Relaxed surfaces of V3AsGe5 (C2)

Miller indices refer to the conventional cell with roughly a = 4.8 Å, b = 8.2 Å, c = 6.5 Å, beta = 90.4°. A slab's termination, or an adsorbate's site, needn't be the most stable one. Unless it was free, the lattice is the bulk crystal's, which may come from another functional.

A (20-1) slab (5 As, 25 Ge and 15 V atoms, net moment 1.6 μB), relaxed in r2SCAN:
45
Lattice="8.1421 0 0 3.9095 7.1422 0 0 0 24.3356" pbc="T T F"
As 7.651 2.429 7.134
Ge 4.254 3.362 7.206
Ge 5.758 5.402 7.228
Ge 10.96 5.627 7.288
V 5.611 0.913 7.568
Ge 3.026 1.124 7.717
V 0.547 0.349 7.85
Ge 8.358 5.71 7.871
V 9.795 3.414 8.094
Ge 5.645 2.678 9.376
Ge 6.986 0.128 9.642
V 4.19 4.929 9.608
As 5.98 6.733 9.756
Ge 8.704 2.009 9.878
V 7.393 4.443 9.968
V 4.483 0.274 10.216
Ge 3.145 2.605 10.156
Ge 9.854 5.049 10.219
V 7.028 1.78 11.816
Ge 5.576 4.111 11.795
Ge 4.214 6.529 11.836
V 2.032 1.26 12.168
As 8.774 3.622 12.168
Ge 7.358 6.011 12.168
Ge 4.504 1.876 12.5
V 3.086 4.269 12.52
Ge 9.88 6.662 12.541
Ge 7.004 3.36 14.117
V 5.629 5.778 14.119
Ge 8.459 0.929 14.18
V 8.717 5.228 14.367
Ge 2.08 2.909 14.458
As 3.476 0.424 14.579
V 5.919 1.128 14.728
Ge 4.555 3.512 14.693
Ge 11.104 5.913 14.96
V 8.466 2.627 16.241
V 3.543 2.125 16.485
Ge 7.142 4.99 16.464
Ge 1.673 0.323 16.619
V 4.527 5.096 16.768
Ge 5.966 2.666 17.047
Ge 7.262 0.32 17.13
Ge 8.66 7.122 17.108
As 2.217 4.034 17.202

A (13-1) slab (5 As, 25 Ge and 15 V atoms, net moment 3.9 μB), relaxed in r2SCAN with the first 9 atoms held:
45
Lattice="8.1208 0 0 -3.9448 7.1629 0 0 0 24.3729" pbc="T T F"
V 2.784 0.77 11.815
Ge 4.176 3.152 11.823
As -2.553 5.563 11.791
Ge 5.265 0.08 12.168
Ge 6.654 2.491 12.173
V -0.112 4.891 12.192
Ge 0.303 0.663 12.582
Ge 1.697 3.038 12.562
V 3.127 5.404 12.557
Ge 2.77 3.856 7.075
As 4.153 6.38 7.231
Ge 3.851 0.659 7.413
Ge 5.312 3.589 7.399
V 1.358 1.596 7.54
Ge 0.292 4.025 7.734
V -1.629 5.787 7.853
Ge 7.007 1.621 8.069
V 1.787 6.239 8.127
As 2.894 2.482 9.321
Ge 1.335 0.053 9.632
V 4.146 4.834 9.561
Ge -1.462 4.053 9.786
V 5.229 1.724 9.914
Ge -0.107 6.553 9.876
Ge 1.64 4.612 10.227
V 0.366 2.271 10.345
Ge 3.069 7.056 10.299
V 5.557 3.951 13.974
As 4.201 1.577 14.067
Ge -1.17 6.235 14.177
V 6.6 0.896 14.444
Ge 1.388 5.642 14.431
Ge -0.101 3.26 14.6
V 1.793 1.407 14.755
Ge 3.171 3.81 14.802
Ge 4.493 6.325 14.945
V 4.201 0.008 16.165
Ge 5.727 2.32 16.415
V 1.445 4.077 16.556
As -0.886 4.948 16.778
Ge 2.598 6.354 16.835
V 4.666 4.612 16.866
Ge 0.167 1.981 17.028
Ge 3.079 2.193 17.135
Ge -2.322 7.089 17.14

A (201) slab (5 As, 25 Ge and 15 V atoms, net moment 3.6 μB), relaxed in r2SCAN:
45
Lattice="8.1773 0 0 -3.9628 7.1529 0 0 0 24.3241" pbc="T T F"
Ge 3.191 2.15 7.173
Ge -2.13 6.948 7.24
As 0.648 2.413 7.275
Ge 2.18 5.411 7.394
V 4.648 4.512 7.476
Ge 5.717 2.116 7.71
V 7.59 0.361 7.861
Ge -1.027 4.55 8.052
V 0.316 6.997 8.174
Ge 3.074 3.745 9.348
V 1.779 1.375 9.526
Ge 4.692 6.091 9.589
Ge -0.693 2.12 9.772
As 2.159 6.802 9.894
V 0.689 4.512 9.955
Ge 4.296 1.624 10.181
V 5.674 3.878 10.349
Ge -1.095 6.327 10.292
Ge 1.815 3 11.738
Ge 0.356 0.661 11.781
V 3.148 5.409 11.78
V 6.039 1.292 12.162
As -0.715 3.708 12.162
Ge 0.678 6.073 12.162
V 2.863 0.759 12.544
Ge 4.278 3.168 12.543
Ge -2.56 5.578 12.586
V 0.301 2.226 13.975
Ge 1.76 4.645 14.032
Ge 3.211 7.082 14.143
As 4.562 0.568 14.43
V -0.692 5.326 14.369
Ge 6.062 2.958 14.552
Ge 2.712 2.439 14.735
V 4.213 4.759 14.798
Ge -2.519 7.04 14.976
V 1.662 6.204 16.15
Ge 0.173 3.843 16.272
V 4.472 2.198 16.463
Ge 6.915 1.409 16.614
V 1.352 1.636 16.848
Ge -0.628 7.066 16.93
As 5.669 4.273 17.049
Ge 2.805 4.04 17.084
Ge 4.207 6.37 17.151

A (001) slab (2 As, 10 Ge and 6 V atoms, net moment 2.9 μB), relaxed in r2SCAN with the first 6 atoms held:
18
Lattice="4.7849 0 0 2.3924 4.1511 0 0 0 25.6012" pbc="T T F"
As 4.725 1.347 11.716
Ge 2.332 2.77 11.716
V 4.725 4.144 11.716
Ge 3.485 0.68 13.943
V 5.889 2.063 13.885
Ge 3.501 3.438 13.928
Ge 3.53 0.782 7.199
Ge 3.559 3.347 7.156
V 5.936 2.076 7.461
Ge 1.171 0.593 9.462
Ge 5.958 3.518 9.494
V 3.559 2.071 9.617
Ge 1.041 0.716 16.129
V 3.504 2.051 16.105
Ge 5.96 3.406 16.12
V 4.688 4.124 18.15
Ge 2.28 2.731 18.435
As 4.509 1.473 18.499
